Relaxed structures from a DFT study of SiH2(NMe2)2 adsorbed on hydroxylated monoclinic HfO2(-111), with 2.3 terminal OH and 2.3 bridging OH per nm²

They can include metastable forms and reference structures, such as a clean host or a free molecule. Learned potentials proposed many of the starting structures, and made any amorphous part.

A slab (C4H26Hf36N2O78Si), relaxed in r2SCAN+rVV10 with the first 45 atoms held:
147
Lattice="11.8704 0 0 -4.9449 11.0328 0 0 0 32" pbc="T T F"
H 5.751 0.775 5.004
H 0.148 4.439 5
H 6.411 8.122 5.001
O 6.536 0.742 5.556
O 0.933 4.409 5.553
O 7.196 8.091 5.554
H 7.313 2.317 5.789
H 1.708 5.995 5.787
H -3.897 9.674 5.787
O 7.827 3.063 6.194
O 2.221 6.74 6.193
O -3.384 10.418 6.194
O 10.59 0.437 6.717
O 4.985 4.115 6.717
O -0.62 7.793 6.717
O 4.18 0.523 6.891
O -1.425 4.201 6.891
O 4.84 7.878 6.891
O 1.743 1.992 7.309
Hf 9.5 2.307 7.263
O 8.008 5.67 7.308
Hf 3.895 5.984 7.263
O 2.403 9.348 7.307
Hf -1.71 9.662 7.263
Hf 6.26 0.164 7.485
O 8.253 0.694 7.528
Hf 3.756 2.563 7.468
Hf 0.655 3.841 7.484
O 2.648 4.372 7.528
Hf -1.849 6.241 7.467
Hf 6.92 7.519 7.484
O -2.957 8.05 7.527
Hf 4.416 9.918 7.467
Hf 0.508 0.409 7.787
Hf 6.774 4.087 7.787
Hf 1.168 7.764 7.787
O 5.817 2.115 8.188
O 0.213 5.793 8.187
O 6.478 9.47 8.187
O -0.555 2.245 8.378
O 5.71 5.923 8.378
O 0.104 9.6 8.378
O 8.502 3.201 8.729
O 2.897 6.879 8.728
O -2.708 10.556 8.728
O 3.697 2.79 9.439
O -1.903 6.461 9.441
O 4.367 10.118 9.43
O 6.612 0.147 9.771
O 1.017 3.849 9.812
O 7.285 7.501 9.81
O 0.211 0.299 9.942
O 6.462 3.982 9.943
O 0.874 7.648 9.951
Hf 5.484 1.978 10.293
Hf -0.149 5.678 10.339
Hf 6.171 9.325 10.293
Hf -0.268 2.294 10.528
Hf 0.395 9.63 10.536
O 4.218 0.411 10.586
O -1.396 4.082 10.575
Hf 6.005 5.965 10.563
O 4.881 7.776 10.613
O 9.63 1.682 10.676
Hf 8.501 3.492 10.747
O 4.009 5.36 10.695
Hf 2.918 7.177 10.748
O -1.572 9.03 10.704
Hf -2.697 10.841 10.743
Hf 8.362 0.127 10.96
Hf 2.76 3.791 11.008
Hf -2.8 7.44 11.053
O 1.771 1.809 11.343
O 2.445 9.154 11.344
O 8.033 5.465 11.364
O 7.217 1.946 11.487
O -3.964 9.294 11.525
O 1.63 5.634 11.58
O 5.219 10.373 11.831
O 4.518 2.964 11.87
O -1.075 6.587 11.912
O 0.416 9.948 12.549
O -0.246 2.625 12.557
O 5.968 6.225 12.581
O 8.794 3.463 12.886
O 3.222 7.236 12.948
O -2.428 10.916 12.877
O 8.043 0.02 13.056
O 2.427 3.671 13.172
O -3.175 7.329 13.156
Hf 1.483 1.686 13.47
Hf 7.708 5.35 13.497
Hf 2.128 9.071 13.482
Hf 1.931 5.679 13.739
O 6.264 8.817 13.743
O 5.609 1.384 13.752
Hf 7.588 1.931 13.806
Hf -3.6 9.306 13.789
Hf 5.153 10.618 13.782
Hf 4.499 3.117 13.855
O 0.895 7.481 13.919
O 0.252 0.118 14.024
Hf -1.292 3.466 14.028
O 6.493 3.757 14.032
O 0.066 5.055 14.032
Hf -0.615 10.814 14.013
Hf -1.166 6.896 14.108
Hf 5.042 7.284 14.06
O 4.131 5.242 14.337
O -1.554 9.02 14.332
O 9.667 1.587 14.449
O 9.477 5.207 14.526
O 3.923 9.12 14.545
O 3.247 1.582 14.565
O 6.74 6.426 15.039
O 0.321 2.553 15.121
O 1.064 10.061 15.095
H 7.254 7.174 15.46
H 1.578 10.811 15.496
H 0.033 1.783 15.625
O 7.304 1.321 15.733
O -3.856 8.669 15.712
H 4.38 6.851 15.918
H 3.888 3.711 16.005
Si 4.039 5.268 16.056
O -1.159 7.03 16.116
N 2.28 5.707 16.158
H -3.049 8.402 16.17
H 8.091 1.28 16.282
H 2.534 7.834 16.27
H -0.831 7.878 16.431
H 1.617 3.723 16.523
C 2.059 7.022 16.816
C 1.48 4.721 16.925
H 0.424 4.992 16.861
H 0.989 7.203 16.868
N 5.069 5.186 17.422
H 5.081 3.079 17.522
H 5.404 7.259 17.588
H 6.65 3.843 17.799
H 2.473 7.003 17.832
H 6.832 6.252 17.869
C 5.571 3.938 17.976
H 1.787 4.736 17.977
C 5.748 6.321 18.022
H 5.4 3.901 19.059
H 5.558 6.353 19.101

A slab (C4H26Hf36N2O78Si), relaxed in r2SCAN+rVV10 with the first 45 atoms held:
147
Lattice="11.8704 0 0 -4.9449 11.0328 0 0 0 32" pbc="T T F"
H 5.751 0.775 5.004
H 0.148 4.439 5
H 6.411 8.122 5.001
O 6.536 0.742 5.556
O 0.933 4.409 5.553
O 7.196 8.091 5.554
H 7.313 2.317 5.789
H 1.708 5.995 5.787
H -3.897 9.674 5.787
O 7.827 3.063 6.194
O 2.221 6.74 6.193
O -3.384 10.418 6.194
O 10.59 0.437 6.717
O 4.985 4.115 6.717
O -0.62 7.793 6.717
O 4.18 0.523 6.891
O -1.425 4.201 6.891
O 4.84 7.878 6.891
O 1.743 1.992 7.309
Hf 9.5 2.307 7.263
O 8.008 5.67 7.308
Hf 3.895 5.984 7.263
O 2.403 9.348 7.307
Hf -1.71 9.662 7.263
Hf 6.26 0.164 7.485
O 8.253 0.694 7.528
Hf 3.756 2.563 7.468
Hf 0.655 3.841 7.484
O 2.648 4.372 7.528
Hf -1.849 6.241 7.467
Hf 6.92 7.519 7.484
O -2.957 8.05 7.527
Hf 4.416 9.918 7.467
Hf 0.508 0.409 7.787
Hf 6.774 4.087 7.787
Hf 1.168 7.764 7.787
O 5.817 2.115 8.188
O 0.213 5.793 8.187
O 6.478 9.47 8.187
O -0.555 2.245 8.378
O 5.71 5.923 8.378
O 0.104 9.6 8.378
O 8.502 3.201 8.729
O 2.897 6.879 8.728
O -2.708 10.556 8.728
O 3.7 2.765 9.436
O -1.906 6.439 9.432
O 4.357 10.12 9.433
O 6.615 0.149 9.789
O 1.007 3.826 9.793
O 7.273 7.502 9.784
O 0.205 0.305 9.945
O 6.47 3.974 9.938
O 0.864 7.651 9.937
Hf 5.493 1.977 10.295
Hf -0.111 5.649 10.29
Hf 6.151 9.335 10.294
Hf 5.995 5.952 10.537
Hf 0.392 9.631 10.543
O 4.226 0.414 10.616
Hf -0.273 2.285 10.596
O -1.382 4.09 10.613
O 4.883 7.767 10.614
O 9.626 1.678 10.692
O 4.017 5.357 10.672
O -1.585 9.036 10.672
Hf -2.701 10.854 10.748
Hf 8.521 3.491 10.757
Hf 2.904 7.169 10.751
Hf 8.363 0.111 10.984
Hf 2.755 3.796 10.985
Hf -2.849 7.477 10.973
O 8.036 5.466 11.348
O 1.771 1.799 11.354
O 2.427 9.143 11.351
O 7.241 1.952 11.512
O 1.623 5.625 11.515
O -3.976 9.312 11.494
O 4.557 3.007 11.845
O -1.047 6.676 11.841
O 5.208 10.35 11.845
O -0.28 2.568 12.63
O 5.984 6.21 12.567
O 0.375 9.88 12.573
O 3.195 7.187 12.917
O -2.399 10.874 12.912
O 8.82 3.532 12.956
O 2.437 3.664 13.083
O -3.187 7.356 13.055
O 3.081 10.997 13.074
Hf 1.461 1.686 13.494
Hf 7.73 5.356 13.484
Hf 2.125 9.028 13.506
O 5.604 1.387 13.742
Hf 7.604 1.914 13.784
Hf 4.503 3.203 13.806
Hf 1.987 5.594 13.811
Hf -1.106 6.907 13.792
O 6.257 8.742 13.755
Hf -3.619 9.283 13.785
Hf 5.15 10.559 13.811
O -0.009 5.074 13.858
O 0.246 0.088 13.975
O 6.518 3.761 14.025
Hf 5.003 7.138 14.026
O 0.91 7.445 14.011
Hf -0.597 10.824 14.033
Hf -1.292 3.49 14.207
O 9.673 1.54 14.375
O 4.081 5.243 14.404
O -1.551 8.923 14.414
O -2.366 5.411 14.52
O 3.272 1.66 14.566
O 3.911 8.996 14.565
O 0.494 2.672 15.109
O 6.689 6.393 15.098
O 1.075 10.06 15.095
H 1.033 3.392 15.516
H 7.202 7.156 15.475
H 1.61 10.818 15.47
O 7.366 1.232 15.701
O -3.9 8.714 15.734
O 1.821 4.991 15.761
H 8.213 1.133 16.163
H 2.676 4.942 16.197
H -3.08 8.664 16.234
H 11.364 0.16 16.251
H 4.961 10.138 16.37
H 8.317 4.848 16.451
H 8.022 3.115 16.691
N 10.081 3.699 16.692
H -1.472 5.781 16.696
H 0.021 4.836 16.883
C 5.649 10.803 16.919
C 8.643 3.959 16.987
C -1.032 4.897 17.159
N 9.85 0.855 17.542
H 0.212 2.26 17.669
H 6.151 10.162 17.654
Si 10.616 2.37 17.776
H 3.168 10.771 17.951
H 8.499 4.142 18.06
H -1.122 5.017 18.247
C 8.834 0.374 18.474
H 8.286 1.212 18.905
H 10.212 2.855 19.123
H 4.331 10.821 19.29

A slab (C4H26Hf36N2O78Si), relaxed in r2SCAN+rVV10 with the first 45 atoms held:
147
Lattice="11.8704 0 0 -4.9449 11.0328 0 0 0 32" pbc="T T F"
H 5.751 0.775 5.004
H 0.148 4.439 5
H 6.411 8.122 5.001
O 6.536 0.742 5.556
O 0.933 4.409 5.553
O 7.196 8.091 5.554
H 7.313 2.317 5.789
H 1.708 5.995 5.787
H -3.897 9.674 5.787
O 7.827 3.063 6.194
O 2.221 6.74 6.193
O -3.384 10.418 6.194
O 10.59 0.437 6.717
O 4.985 4.115 6.717
O -0.62 7.793 6.717
O 4.18 0.523 6.891
O -1.425 4.201 6.891
O 4.84 7.878 6.891
O 1.743 1.992 7.309
Hf 9.5 2.307 7.263
O 8.008 5.67 7.308
Hf 3.895 5.984 7.263
O 2.403 9.348 7.307
Hf -1.71 9.662 7.263
Hf 6.26 0.164 7.485
O 8.253 0.694 7.528
Hf 3.756 2.563 7.468
Hf 0.655 3.841 7.484
O 2.648 4.372 7.528
Hf -1.849 6.241 7.467
Hf 6.92 7.519 7.484
O -2.957 8.05 7.527
Hf 4.416 9.918 7.467
Hf 0.508 0.409 7.787
Hf 6.774 4.087 7.787
Hf 1.168 7.764 7.787
O 5.817 2.115 8.188
O 0.213 5.793 8.187
O 6.478 9.47 8.187
O -0.555 2.245 8.378
O 5.71 5.923 8.378
O 0.104 9.6 8.378
O 8.502 3.201 8.729
O 2.897 6.879 8.728
O -2.708 10.556 8.728
O 3.7 2.759 9.432
O -1.903 6.452 9.445
O 4.356 10.111 9.43
O 6.611 0.149 9.782
O 1 3.836 9.797
O 7.282 7.499 9.798
O 0.202 0.299 9.942
O 6.474 3.976 9.938
O 0.863 7.651 9.94
Hf 5.494 1.975 10.292
Hf -0.129 5.665 10.318
Hf 6.159 9.329 10.294
Hf 6 5.955 10.537
Hf 0.39 9.628 10.544
O 4.227 0.413 10.624
Hf -0.274 2.285 10.582
O -1.386 4.091 10.615
O 4.885 7.768 10.614
O 9.621 1.68 10.674
O 4.014 5.362 10.663
Hf 2.907 7.176 10.743
O -1.582 9.033 10.677
Hf -2.701 10.851 10.743
Hf 8.52 3.491 10.756
Hf 8.361 0.113 10.97
Hf 2.755 3.796 10.968
Hf -2.828 7.466 11.018
O 1.768 1.797 11.336
O 2.424 9.149 11.348
O 8.042 5.465 11.361
O 7.237 1.948 11.511
O 1.628 5.632 11.519
O -3.966 9.308 11.5
O 4.562 3.014 11.832
O 5.203 10.369 11.824
O -1.051 6.666 11.909
O -0.295 2.551 12.614
O 5.977 6.186 12.565
O 0.368 9.865 12.577
O 8.811 3.509 12.944
O 3.199 7.209 12.906
O -2.412 10.877 12.907
O 2.434 3.655 13.055
O -3.192 7.348 13.112
O 3.079 10.999 13.067
Hf 1.455 1.686 13.477
Hf 7.724 5.348 13.483
Hf 2.123 9.033 13.504
O 6.234 8.732 13.648
O 5.596 1.383 13.714
Hf 7.592 1.911 13.772
Hf 4.497 3.203 13.79
Hf 1.989 5.596 13.757
Hf -3.639 9.298 13.775
Hf 5.147 10.556 13.786
O -0.008 5.062 13.862
Hf -1.111 6.887 13.932
O 0.219 0.1 13.95
O 6.513 3.755 14.037
Hf 4.999 7.151 14.009
O 0.925 7.442 14.02
Hf -0.613 10.827 14.019
Hf -1.285 3.48 14.185
O 9.641 1.531 14.423
O 4.074 5.246 14.371
O -2.389 5.355 14.531
O -1.592 8.953 14.453
O 3.271 1.663 14.555
O 3.919 9.014 14.58
O 0.518 2.679 15.078
O 6.676 6.41 15.103
O 1.054 10.06 15.092
H 1.066 3.425 15.444
H 7.145 7.203 15.463
H 1.573 10.838 15.462
O 7.274 1.231 15.703
O 1.849 4.906 15.685
O 7.738 8.883 15.713
H 2.714 4.825 16.097
H 8.086 1.063 16.186
H 8.125 3.185 16.434
H -3.47 9.006 16.393
H 8.43 4.922 16.534
N 10.184 3.706 16.64
N -0.737 6.61 16.646
H 0.49 8.328 16.616
H 1.367 6.795 16.774
H -2.828 6.958 16.789
H -1.789 8.399 16.764
H 9.961 1.632 16.938
C 8.737 3.952 16.913
C 0.483 7.344 17.085
C -1.892 7.385 17.149
H -0.27 2.217 17.181
C 10.553 2.45 17.35
Si -0.736 5.01 17.419
H 0.616 4.503 17.659
H 8.544 3.906 17.99
H -1.917 7.422 18.245
H 0.494 7.472 18.177
H 10.346 2.532 18.424
H -1.417 5.201 18.733

A slab (C4H26Hf36N2O78Si), relaxed in r2SCAN+rVV10 with the first 45 atoms held:
147
Lattice="11.8704 0 0 -4.9449 11.0328 0 0 0 32" pbc="T T F"
H 5.751 0.775 5.004
H 0.148 4.439 5
H 6.411 8.122 5.001
O 6.536 0.742 5.556
O 0.933 4.409 5.553
O 7.196 8.091 5.554
H 7.313 2.317 5.789
H 1.708 5.995 5.787
H -3.897 9.674 5.787
O 7.827 3.063 6.194
O 2.221 6.74 6.193
O -3.384 10.418 6.194
O 10.59 0.437 6.717
O 4.985 4.115 6.717
O -0.62 7.793 6.717
O 4.18 0.523 6.891
O -1.425 4.201 6.891
O 4.84 7.878 6.891
O 1.743 1.992 7.309
Hf 9.5 2.307 7.263
O 8.008 5.67 7.308
Hf 3.895 5.984 7.263
O 2.403 9.348 7.307
Hf -1.71 9.662 7.263
Hf 6.26 0.164 7.485
O 8.253 0.694 7.528
Hf 3.756 2.563 7.468
Hf 0.655 3.841 7.484
O 2.648 4.372 7.528
Hf -1.849 6.241 7.467
Hf 6.92 7.519 7.484
O -2.957 8.05 7.527
Hf 4.416 9.918 7.467
Hf 0.508 0.409 7.787
Hf 6.774 4.087 7.787
Hf 1.168 7.764 7.787
O 5.817 2.115 8.188
O 0.213 5.793 8.187
O 6.478 9.47 8.187
O -0.555 2.245 8.378
O 5.71 5.923 8.378
O 0.104 9.6 8.378
O 8.502 3.201 8.729
O 2.897 6.879 8.728
O -2.708 10.556 8.728
O 3.698 2.766 9.434
O -1.902 6.443 9.431
O 4.356 10.112 9.437
O 6.615 0.145 9.79
O 1.011 3.825 9.783
O 7.267 7.513 9.805
O 0.208 0.299 9.938
O 6.467 3.979 9.945
O 0.863 7.652 9.938
Hf 5.497 1.982 10.295
Hf -0.109 5.651 10.293
Hf 6.138 9.337 10.306
Hf -0.268 2.278 10.544
Hf 0.389 9.632 10.54
O 4.226 0.415 10.606
O -1.379 4.09 10.607
Hf 5.991 5.962 10.597
O 4.881 7.765 10.634
O 9.628 1.679 10.669
Hf 8.511 3.49 10.742
O 4.019 5.355 10.681
O -1.592 9.038 10.664
Hf -2.691 10.863 10.739
Hf 2.911 7.163 10.761
Hf 8.369 0.119 10.993
Hf 2.756 3.794 10.983
Hf -2.843 7.469 10.97
O 8.048 5.471 11.331
O 1.772 1.798 11.351
O 2.415 9.142 11.357
O 7.236 1.954 11.5
O 1.629 5.624 11.505
O -3.969 9.319 11.521
O 4.548 3 11.849
O -1.05 6.68 11.842
O 5.211 10.357 11.857
O -0.276 2.552 12.571
O 5.987 6.188 12.634
O 0.334 9.869 12.579
O 8.813 3.511 12.908
O -2.388 10.881 12.902
O 3.195 7.173 12.951
O 2.425 3.66 13.082
O -3.168 7.34 13.065
O 3.069 11.03 13.07
Hf 1.474 1.693 13.5
Hf 7.74 5.331 13.459
Hf 2.102 9.023 13.477
O -0.013 5.07 13.743
Hf -3.631 9.304 13.705
O 5.587 1.373 13.754
Hf 7.588 1.913 13.806
Hf 4.497 3.214 13.812
Hf 1.99 5.598 13.808
Hf -1.119 6.878 13.805
O 6.272 8.726 13.759
O 0.252 0.105 13.921
Hf 5.154 10.575 13.852
Hf -1.26 3.468 14.035
O 6.515 3.74 13.995
O 0.881 7.446 14.016
Hf -0.609 10.823 14.052
Hf 4.983 7.184 14.196
O 9.661 1.574 14.422
O 4.053 5.218 14.439
O 3.888 9.042 14.439
O -1.646 8.921 14.468
O 3.258 1.66 14.576
O -2.342 5.334 14.571
O 6.807 6.322 15.037
O 0.418 2.707 15.097
O 1.066 10.05 15.098
H 0.929 3.458 15.499
H 1.586 10.803 15.49
O 7.311 1.296 15.736
O 1.687 5.017 15.744
H 7.249 6.568 15.854
O -3.999 9.103 15.852
H 5.726 9.928 15.945
H 8.112 1.251 16.267
H 2.499 4.93 16.251
H -3.206 8.797 16.308
N 4.952 7.679 16.552
H 2.826 7.837 16.708
H 3.672 9.386 16.68
Si 6.407 8.893 16.888
H 5.839 5.787 17.035
C 3.725 8.365 17.044
H 10.418 0.534 17.2
H 4.106 5.905 17.312
C 5.051 6.45 17.377
H 7.181 7.782 17.587
H 3.725 8.381 18.139
C 10.562 0.2 18.228
N 6.225 9.918 18.26
H 5.227 6.696 18.43
H 9.59 0.212 18.743
H 11.206 0.936 18.726
H 7.035 8.533 19.607
C 6.556 9.511 19.611
H 7.241 10.228 20.082
H 5.659 9.453 20.244

A slab (H12Hf36O78), relaxed in r2SCAN+rVV10 with the first 45 atoms held:
126
Lattice="11.8704 0 0 -4.9449 11.0328 0 0 0 28" pbc="T T F"
H 5.751 0.775 5.004
H 0.148 4.439 5
H 6.411 8.122 5.001
O 6.536 0.742 5.556
O 0.933 4.409 5.553
O 7.196 8.091 5.554
H 7.313 2.317 5.789
H 1.708 5.995 5.787
H -3.897 9.674 5.787
O 7.827 3.063 6.194
O 2.221 6.74 6.193
O -3.384 10.418 6.194
O 10.59 0.437 6.717
O 4.985 4.115 6.717
O -0.62 7.793 6.717
O 4.18 0.523 6.891
O -1.425 4.201 6.891
O 4.84 7.878 6.891
O 1.743 1.992 7.309
Hf 9.5 2.307 7.263
O 8.008 5.67 7.308
Hf 3.895 5.984 7.263
O 2.403 9.348 7.307
Hf -1.71 9.662 7.263
Hf 6.26 0.164 7.485
O 8.253 0.694 7.528
Hf 3.756 2.563 7.468
Hf 0.655 3.841 7.484
O 2.648 4.372 7.528
Hf -1.849 6.241 7.467
Hf 6.92 7.519 7.484
O -2.957 8.05 7.527
Hf 4.416 9.918 7.467
Hf 0.508 0.409 7.787
Hf 6.774 4.087 7.787
Hf 1.168 7.764 7.787
O 5.817 2.115 8.188
O 0.213 5.793 8.187
O 6.478 9.47 8.187
O -0.555 2.245 8.378
O 5.71 5.923 8.378
O 0.104 9.6 8.378
O 8.502 3.201 8.729
O 2.897 6.879 8.728
O -2.708 10.556 8.728
O 3.702 2.765 9.431
O -1.912 6.459 9.446
O 4.368 10.124 9.434
O 6.614 0.153 9.775
O 1.004 3.849 9.802
O 7.293 7.499 9.819
O 0.202 0.29 9.943
O 6.467 3.98 9.94
O 0.872 7.657 9.946
Hf 5.496 1.972 10.294
Hf -0.167 5.683 10.334
Hf 6.176 9.329 10.299
Hf -0.271 2.288 10.537
Hf 0.393 9.636 10.544
O 4.218 0.416 10.602
O -1.401 4.082 10.586
Hf 6.003 5.962 10.555
O 4.891 7.774 10.588
O 9.63 1.68 10.691
O 4.005 5.367 10.674
Hf 2.926 7.208 10.727
O -1.574 9.031 10.71
Hf 8.502 3.491 10.758
Hf -2.701 10.838 10.751
Hf 8.364 0.119 10.98
Hf 2.763 3.781 10.954
Hf -2.797 7.44 11.078
O 1.758 1.798 11.323
O 2.433 9.173 11.34
O 8.013 5.464 11.387
O 7.224 1.942 11.497
O 1.635 5.643 11.537
O -3.963 9.293 11.54
O 4.541 3.003 11.85
O -1.062 6.596 11.922
O 5.212 10.35 11.852
O -0.25 2.623 12.57
O 5.923 6.194 12.596
O 0.409 9.951 12.561
O 8.785 3.481 12.911
O 3.228 7.254 12.865
O -2.436 10.939 12.9
O 8.042 0.005 13.088
O 2.407 3.651 13.061
O -3.196 7.312 13.173
Hf 1.474 1.69 13.476
Hf 7.724 5.356 13.525
Hf 2.122 9.066 13.502
Hf 1.966 5.657 13.589
O 5.583 1.43 13.742
Hf 7.573 1.938 13.814
Hf 4.47 3.222 13.814
O 6.231 8.749 13.774
Hf -3.621 9.285 13.816
Hf 5.144 10.565 13.813
O 0.235 0.096 14.028
O 6.468 3.791 14.023
O 0.945 7.461 13.971
Hf -0.617 10.85 14.011
Hf -1.277 3.464 14.059
O 0.103 5.045 14.051
Hf 4.985 7.161 14.061
Hf -1.126 6.897 14.161
O -1.557 9.024 14.315
O 9.671 1.578 14.445
O 3.844 5.289 14.47
O 3.249 1.683 14.567
O 9.488 5.216 14.553
O 3.9 9.032 14.585
O 0.364 2.587 15.138
O 6.643 6.385 15.108
O 1.051 10.083 15.093
H 7.171 7.135 15.504
H 1.566 10.825 15.508
O 7.29 1.341 15.735
H 0.129 1.861 15.726
O -3.849 8.626 15.723
O -1.024 7.006 16.135
H -3.04 8.397 16.199
H 8.065 1.314 16.301
H -0.505 7.704 16.542

The free adsorbate (C4H14N2Si), relaxed in r2SCAN+rVV10:
21
C4H14N2Si
Si 0.255 -0.083 -1.138
H 0.199 -1.373 -1.867
H 0.655 1.098 -1.94
C 1.717 -1.529 0.727
N 1.507 -0.281 0.023
C 2.118 0.852 0.686
H 1.271 -2.356 0.173
H 2.789 -1.735 0.834
H 1.281 -1.52 1.736
H 3.199 0.697 0.796
H 1.968 1.76 0.101
H 1.706 1.022 1.692
C -2.248 -0.813 -0.191
N -1.365 0.235 -0.66
C -1.801 1.559 -0.266
H -3.266 -0.658 -0.571
H -1.904 -1.786 -0.545
H -2.31 -0.851 0.906
H -1.834 1.682 0.826
H -2.808 1.763 -0.65
H -1.128 2.315 -0.672
